Crystal record: LiZn2ScSe4 (I-42m)

LiZn2ScSe4 was built from LiZn2GaSe4 (I-42m; itself a constructed crystal) by replacing Ga by Sc.

HSE06: hybrid DFT (our DFT code), gave the structure
r2SCAN: meta-GGA DFT (our DFT code), relaxed for itself
MACE-MPA-0: machine-learned potential, relaxed for itself
SCAN: meta-GGA DFT (GPAW), at the HSE06 geometry

Computing times, on virtual CPUs of a shared AMD EPYC server
Method | k-points | One run
HSE06 (our DFT code) | 6×6×6 | 93 s on 6 CPUs
r2SCAN (our DFT code) | 6×6×6 | 77 s on 1 CPU
SCAN (GPAW) | 6×6×6 | not given
HISS (our DFT code) | 3×3×3 | 78 s on 1 CPU
MACE-MPA-0 | n/a | under 1 s on 1 CPU
One run is the wall time to compute the 8-atom cell from scratch, at fixed geometry with those k-points, plus any analysis of its bands, orbitals and charges, which differs between methods. Semilocal runs correct the energies, forces and stresses of HISS (our DFT code) for a coarse k-mesh, and a single run's time leaves them out.

The crystal is tetragonal (I-42m). Its primitive cell in fractional coordinates:
a, b, c = 7.167, 7.167, 7.167 Å; α, β, γ = 132.44°, 132.44°, 69.54°
Li 0 0 0
Zn 0.25 0.75 0.5
Zn 0.75 0.25 0.5
Sc 0.5 0.5 0
Se 0.1175 0.6228 0
Se 0.3772 0.3772 0.4947
Se 0.6228 0.1175 0
Se 0.8825 0.8825 0.5053

Li has 4 Se at 2.54 Å; Sc has 4 Se at 2.57 Å; Zn has 4 Se at 2.49 Å.

At 0 K, HSE06 finds no imaginary vibration at the zone centre.

Band gap (eV): HSE06 gives 3.16, r2SCAN gives 2.55, SCAN gives 2.55
Formation energy (eV/atom): HSE06 gives −1.223, r2SCAN gives −1.222, MACE-MPA-0 gives −1.050
Volume per atom (Å³): HSE06 gives 24.59, r2SCAN gives 24.32, MACE-MPA-0 gives 25.01
Bulk modulus (GPa): MACE-MPA-0 gives 41
Harmonic-mean electron mass (m_e): r2SCAN gives 0.609
Harmonic-mean hole mass (m_e): r2SCAN gives 1.11
Shear modulus (GPa): MACE-MPA-0 gives 15
Debye temperature from elasticity (K): MACE-MPA-0 gives 216

In HSE06 the gap is indirect. VdW-DF2 in the program VASP disagrees on the harmonic-mean electron mass, giving 0.264 m_e. OptB88-vdW in the program VASP disagrees on the harmonic-mean electron mass, giving 0.300 m_e.